Relaxed crystal structures

Cs3KGe (I-43m), relaxed in r2SCAN:
{"group": "I-43m", "cell": {"a": 14.611}, "sites": [["Ge", "8c", 0.0629, 0.0629, 0.0629], ["K", "8c", 0.8575, 0.8575, 0.8575], ["Cs", "24g", 0.1106, 0.1106, 0.3411]]}

CsGe2I6 (Fm-3m), relaxed in r2SCAN:
{"group": "Fm-3m", "cell": {"a": 11.628}, "sites": [["Cs", "4a", 0, 0, 0], ["Ge", "8c", 0.25, 0.25, 0.25], ["I", "24d", 0, 0.25, 0.25]]}

Cs2GeH3 (P3m1), relaxed in r2SCAN:
{"group": "P3m1", "cell": {"a": 5.342, "c": 9.86}, "sites": [["Ge", "1a", 0, 0, 0], ["H", "3d", 0.856, 0.144, 0.0884], ["Cs", "1b", "1/3", "2/3", 0.2652], ["Cs", "1c", "2/3", "1/3", 0.7668]]}

K2GeH3 (P3m1), relaxed in r2SCAN:
{"group": "P3m1", "cell": {"a": 4.805, "c": 8.859}, "sites": [["Ge", "1a", 0, 0, 0], ["H", "3d", 0.8406, 0.1594, 0.0976], ["K", "1b", "1/3", "2/3", 0.2764], ["K", "1c", "2/3", "1/3", 0.749]]}

Ge2AsO6 (P42/mnm), relaxed in r2SCAN:
{"group": "P4_2/mnm", "cell": {"a": 4.477, "c": 8.84}, "sites": [["As", "2a", 0, 0, 0], ["Ge", "4e", 0, 0, 0.3327], ["O", "4f", 0.3117, 0.3117, 0], ["O", "8j", 0.303, 0.303, 0.328]]}

Rb2GeH2 (P-1), relaxed in r2SCAN:
{"group": "P-1", "cell": {"a": 4.836, "b": 5.634, "c": 14.154, "alpha": 106.51, "beta": 97.83, "gamma": 92.44}, "sites": [["Ge", "2i", 1.0191, 0.9738, 0.0887], ["H", "2i", 0.6904, 0.8924, 0.0762], ["H", "2i", 1.0924, 0.692, 0.0567], ["Rb", "2i", 0.5753, 0.4381, 0.127], ["Rb", "2i", 0.1931, 0.1546, 0.3717]]}

Rb5Ge2H4 (P-1), relaxed in r2SCAN:
{"group": "P-1", "cell": {"a": 4.912, "b": 5.576, "c": 16.821, "alpha": 94.68, "beta": 89.11, "gamma": 91.93}, "sites": [["Ge", "2i", 0.9782, 0.9274, 0.0712], ["H", "2i", 0.6615, 0.8495, 0.0609], ["H", "2i", 0.0705, 0.6604, 0.0465], ["Rb", "2i", 0.5124, 0.3687, 0.1026], ["Rb", "2i", 0.01, 0.9517, 0.2969], ["Rb", "1h", 0.5, 0.5, 0.5]]}

K2GeH2 (P-1), relaxed in r2SCAN:
{"group": "P-1", "cell": {"a": 4.668, "b": 5.353, "c": 13.365, "alpha": 105.58, "beta": 98.44, "gamma": 93.13}, "sites": [["Ge", "2i", 0.009, 0.9804, 0.0949], ["H", "2i", 0.6659, 0.8947, 0.0772], ["H", "2i", 0.0811, 0.6855, 0.0689], ["K", "2i", 0.5656, 0.4456, 0.1338], ["K", "2i", 0.192, 0.1637, 0.3793]]}

K2GeH2 (P-1), relaxed in r2SCAN:
{"group": "P-1", "cell": {"a": 4.78, "b": 5.195, "c": 25.604, "alpha": 93.82, "beta": 90.41, "gamma": 93.45}, "sites": [["Ge", "2i", 0.1922, 0.1533, 0.1747], ["Ge", "2i", 0.2906, 0.2729, 0.0804], ["H", "2i", 0.8635, 0.0851, 0.1645], ["H", "2i", 0.6185, 0.341, 0.0914], ["H", "2i", 0.2567, 0.8569, 0.1663], ["H", "2i", 0.2245, 0.568, 0.0901], ["K", "2i", 0.7203, 0.6015, 0.1958], ["K", "2i", 0.7616, 0.8206, 0.0581], ["K", "2i", 0.2366, 0.1881, 0.3163], ["K", "2i", 0.7454, 0.7296, 0.438]]}

K2GeH2 (P-1), relaxed in r2SCAN:
{"group": "P-1", "cell": {"a": 4.582, "b": 10.447, "c": 6.844, "alpha": 82.98, "beta": 107.36, "gamma": 104.54}, "sites": [["Ge", "2i", 0.0043, 0.9133, 0.1546], ["H", "2i", 0.6349, 0.8924, 0.1261], ["H", "2i", -0.0584, 0.7884, 0.0203], ["K", "2i", 0.7011, 0.14, 0.2868], ["K", "2i", 0.3941, 0.6335, 0.2354]]}

K2GeH2 (P-1), relaxed in r2SCAN:
{"group": "P-1", "cell": {"a": 4.633, "b": 8.813, "c": 8.074, "alpha": 95.65, "beta": 106.52, "gamma": 105.51}, "sites": [["Ge", "2i", 0.0588, -0.0147, 0.1638], ["H", "2i", 0.6966, 0.956, 0.1547], ["H", "2i", 0.0001, 0.795, 0.1233], ["K", "2i", 0.6952, 0.2792, 0.1352], ["K", "2i", 0.5559, 0.7699, 0.3926]]}

K2GeH2 (P21/m), relaxed in r2SCAN:
{"group": "P2_1/m", "cell": {"a": 6.742, "b": 4.063, "c": 8.856, "beta": 102.14}, "sites": [["K", "2e", 0.1631, 0.25, 0.1838], ["K", "2e", 0.25, 0.25, 0.6227], ["Ge", "2e", 0.6174, 0.25, 0.0455], ["H", "2e", 0.5634, 0.25, 0.2142], ["H", "2e", 0.8179, 0.25, 0.599]]}
